Relaxed surfaces of PdHg (P4/mmm)

Miller indices refer to the conventional cell with roughly a = 3.0 Å, c = 3.7 Å. A slab's termination, or an adsorbate's site, needn't be the most stable one. Unless it was free, the lattice is the bulk crystal's, which may come from another functional.

A (101) slab with OH added as an adsorbate (1 H, 6 Hg, 1 O and 6 Pd atoms), relaxed in RPBE with the first 8 atoms held:
14
Lattice="3.1101 4.9523 0 -3.1101 4.9523 0 0 0 19.1206" pbc="T T F"
Hg -1.555 7.398 5.716
Hg 1.555 7.398 5.716
Pd 0 4.889 6.027
Pd 0 9.842 6.027
Pd 0 2.999 8.31
Hg -1.555 5.475 8.31
Hg 1.555 5.475 8.31
Pd 0 7.951 8.31
Pd 0.016 1.076 10.558
Pd 0.002 6.078 10.63
Hg -1.572 3.508 10.81
Hg 1.588 3.427 10.987
O 0.533 4.937 12.487
H 1.199 5.438 12.989

A (101) slab with OH added as an adsorbate (1 H, 6 Hg, 1 O and 6 Pd atoms), relaxed in RPBE with the first 8 atoms held:
14
Lattice="3.1101 4.9523 0 -3.1101 4.9523 0 0 0 19.1206" pbc="T T F"
Hg -1.555 7.398 5.716
Hg 1.555 7.398 5.716
Pd 0 4.889 6.027
Pd 0 9.842 6.027
Pd 0 2.999 8.31
Hg -1.555 5.475 8.31
Hg 1.555 5.475 8.31
Pd 0 7.951 8.31
Pd 0 1.085 10.584
Pd -0.001 6.038 10.585
Hg -1.556 3.474 10.754
Hg 1.555 4.317 12.121
O -1.557 6.78 12.051
H -1.558 6.226 12.85

A (101) slab with OH added as an adsorbate (1 H, 6 Hg, 1 O and 6 Pd atoms), relaxed in RPBE with the first 8 atoms held:
14
Lattice="3.1101 4.9523 0 -3.1101 4.9523 0 0 0 19.1206" pbc="T T F"
Hg -1.555 7.398 5.716
Hg 1.555 7.398 5.716
Pd 0 4.889 6.027
Pd 0 9.842 6.027
Pd 0 2.999 8.31
Hg -1.555 5.475 8.31
Hg 1.555 5.475 8.31
Pd 0 7.951 8.31
Pd -0.069 0.962 10.664
Pd 0.069 5.914 10.664
Hg 1.555 3.242 10.818
Hg -1.555 3.541 10.803
O 1.555 5.66 12.367
H 1.555 6.419 12.974

A (101) slab with OH added as an adsorbate (1 H, 6 Hg, 1 O and 6 Pd atoms), relaxed in RPBE with the first 8 atoms held:
14
Lattice="3.1101 4.9523 0 -3.1101 4.9523 0 0 0 19.1206" pbc="T T F"
Hg -1.555 7.398 5.716
Hg 1.555 7.398 5.716
Pd 0 4.889 6.027
Pd 0 9.842 6.027
Pd 0 2.999 8.31
Hg -1.555 5.475 8.31
Hg 1.555 5.475 8.31
Pd 0 7.951 8.31
Pd 0 1.08 10.571
Pd 0 6.101 10.603
Hg -1.593 3.482 10.885
Hg 1.593 3.482 10.885
O 0 4.76 12.395
H 0 5.265 13.229

A (101) slab (6 Hg and 6 Pd atoms), relaxed in RPBE with the first 8 atoms held:
12
Lattice="3.1101 4.9523 0 -3.1101 4.9523 0 0 0 19.1206" pbc="T T F"
Hg -1.555 7.398 5.716
Hg 1.555 7.398 5.716
Pd 0 4.889 6.027
Pd 0 9.842 6.027
Pd 0 2.999 8.31
Hg -1.555 5.475 8.31
Hg 1.555 5.475 8.31
Pd 0 7.951 8.31
Pd -0.004 1.146 10.599
Pd 0.002 6.099 10.6
Hg 1.555 3.587 10.949
Hg -1.556 3.593 10.965
